Relaxed structures from a DFT study of a Ge dangling bond (backed by three Ge) near the interface of GeO2 on Ge(001)

They can include metastable forms and reference structures, such as a clean host or a free molecule. Learned potentials proposed many of the starting structures, and made any amorphous part.

A reaction's end (Ge124H7O63, net moment 1 μB), relaxed in HSE06:
194
Lattice="11.3532 0 0 0 11.3532 0 0.4811 -0.3806 28.5721" pbc="T T T"
O 4.992 4.84 0.139
H 4.445 9.341 0.107
O 5.774 0.537 0.583
O 8.42 8.346 0.771
O 3.135 2.837 0.875
H 11.225 5.192 0.926
Ge 7.168 1.36 1.32
Ge 2.137 7.491 1.258
Ge 9.679 9.526 1.256
Ge 1.966 1.638 1.476
Ge 4.26 4.04 1.536
Ge 10.176 4.277 1.549
H 10.789 6.973 1.494
Ge 3.936 9.209 1.524
Ge 7.445 7.125 1.664
Ge 11.367 8.157 2.386
Ge 3.05 11.171 2.74
Ge 8.583 11.21 2.667
Ge 0.169 2.702 2.802
Ge 5.896 2.793 2.84
Ge 2.931 5.659 2.759
Ge 5.748 8.334 2.915
Ge 8.78 5.615 3.02
Ge 10.062 1.233 4.128
Ge 4.481 1.266 4.184
Ge 1.536 4.203 4.196
Ge 1.534 9.825 4.164
Ge 7.191 9.864 4.195
Ge 7.275 4.175 4.293
Ge 4.391 6.891 4.31
Ge 10.21 7.069 4.319
Ge 3.012 2.736 5.543
Ge 8.704 2.69 5.605
Ge 2.967 8.402 5.612
Ge 8.67 8.472 5.606
Ge 0.111 11.212 5.601
Ge 5.826 5.527 5.717
Ge 0.204 5.588 5.705
Ge 5.85 11.258 5.673
Ge 1.565 1.324 6.964
Ge 10.097 4.138 7.038
Ge 7.266 7.02 7.022
Ge 4.403 9.823 7.033
Ge 7.284 1.313 7.069
Ge 4.399 4.097 7.078
Ge 1.609 6.997 7.103
Ge 10.068 9.84 7.08
Ge 2.972 -0.092 8.401
Ge 0.178 2.727 8.44
Ge 8.668 5.581 8.419
Ge 8.676 -0.095 8.509
Ge 5.845 2.708 8.476
Ge 3.016 5.557 8.498
Ge 0.143 8.402 8.472
Ge 5.842 8.414 8.453
Ge 7.26 4.178 9.845
Ge 1.587 9.836 9.84
Ge 4.389 1.295 9.855
Ge 10.126 1.324 9.891
Ge 1.577 4.132 9.897
Ge 4.45 6.988 9.891
Ge 10.069 6.973 9.876
Ge 7.239 9.829 9.903
Ge 8.703 2.793 11.249
Ge 0.195 -0.125 11.279
Ge 5.771 -0.119 11.287
Ge 3.014 2.715 11.309
Ge 5.848 5.551 11.3
Ge 11.493 5.561 11.285
Ge 3.019 8.44 11.263
Ge 8.661 8.394 11.306
Ge 7.199 1.396 12.568
Ge 1.587 7.009 12.635
Ge 1.623 1.254 12.722
Ge 4.419 4.155 12.737
Ge 10.102 4.16 12.747
Ge 7.233 6.973 12.728
Ge 10.129 9.812 12.685
Ge 4.38 9.834 12.773
Ge 8.623 -0.03 13.881
Ge 5.849 2.721 14.136
Ge 11.568 2.684 14.082
Ge 2.963 5.607 14.083
Ge 5.779 8.368 14.147
Ge 11.585 8.388 14.121
Ge 8.678 5.605 14.156
Ge 2.988 -0.118 14.274
Ge 7.313 9.865 15.304
Ge 10.058 1.25 15.367
Ge 1.625 4.119 15.486
Ge 4.52 1.265 15.642
Ge 7.257 4.168 15.553
Ge 4.271 7.023 15.616
Ge 10.182 6.967 15.552
Ge 1.554 9.774 15.723
Ge 9.172 8.951 16.555
Ge 10.889 10.772 16.717
Ge 8.94 2.885 16.775
Ge 6.025 -0.223 16.892
Ge 3.336 3.034 16.903
Ge 11.348 5.265 16.88
Ge 5.64 5.456 16.869
O 10.092 4.098 17.29
Ge 2.95 8.401 17.275
O 4.495 4.247 17.492
H 6.912 0.628 17.799
H 0.588 5.636 18.219
O 6.393 6.417 18.162
O 8.422 8.823 18.164
O 10.813 0.146 18.346
O 8.448 2.165 18.318
O 2.542 2.46 18.374
Ge 4.704 9.724 18.379
O 2.094 7.429 18.561
O 10.682 7.493 19.323
O 3.975 11.075 19.254
O 6.748 3.906 19.563
O 5.52 8.726 19.6
Ge 6.367 7.208 19.721
Ge 9.204 8.392 19.656
O 1.106 9.721 19.657
Ge 8.247 3.019 19.816
Ge 0.961 7.99 19.782
Ge 11.089 10.779 19.9
Ge 2.621 2.956 20.041
O 9.643 3.987 20.165
O 3.857 4.157 20.27
O 1.126 3.741 20.43
O 7.964 7.457 20.423
O 9.729 9.836 20.496
Ge 5.509 4.409 20.706
Ge 3.99 0.23 20.907
O 5.64 6.134 20.905
O 11.541 0.687 20.973
O 2.895 1.568 21.053
O 8.037 1.921 21.15
O 5.609 0.71 21.337
Ge 10.973 3.881 21.283
O 1.23 7.579 21.454
O 3.531 10.234 21.893
Ge 6.578 1.925 22.11
O 10.915 5.405 22.076
O 5.881 3.529 22.167
Ge 11.262 1.083 22.646
O 10.715 2.728 22.552
O 5.695 8.406 22.583
Ge 0.426 6.723 22.761
O 10.075 -0.01 23.241
Ge 4.442 9.499 23.176
O 10.443 7.527 23.599
O 1.296 0.997 23.699
O 6.976 1.545 23.744
O 3.393 2.866 23.652
O 7.705 6.412 23.699
O 1.716 6.268 23.847
Ge 6.119 7.165 23.766
O 4.671 6.142 23.945
H 3.911 3.57 24.051
O 3.246 8.627 24.094
O 5.054 10.817 24.14
Ge 3.189 6.94 24.523
Ge 2.089 2.25 24.62
Ge 9.233 6.714 24.597
O 7.929 10.387 24.624
Ge 6.567 0.122 24.653
Ge 9.542 -0.291 24.884
O 0.964 3.54 24.918
O 10.034 5.251 25.127
O 6.033 8.204 25.175
O 10.485 9.756 25.528
H 9.552 0.955 25.745
Ge 11.223 4.32 26.009
O 8.723 7.624 26.012
O 2.777 1.542 26.057
O 3.074 6.711 26.249
O 6.392 0.685 26.296
Ge 7.091 8.009 26.53
O 1.664 10.239 26.476
O 10.367 3.026 26.828
Ge 11.51 9.47 26.883
O 0.482 7.771 26.992
Ge 2.643 0.167 27.1
O 0.85 5.142 27.209
O 6.402 6.615 27.308
Ge 1.761 6.642 27.426
O 6.889 9.469 27.46
O 4.179 10.773 27.462
Ge 5.916 10.937 27.55
O 8.103 4.345 27.702
Ge 9.322 3.196 28.234
O 10.724 9.971 28.366
O 1.787 0.639 28.544
O 8.553 1.636 28.519
Ge 6.933 5.413 28.462
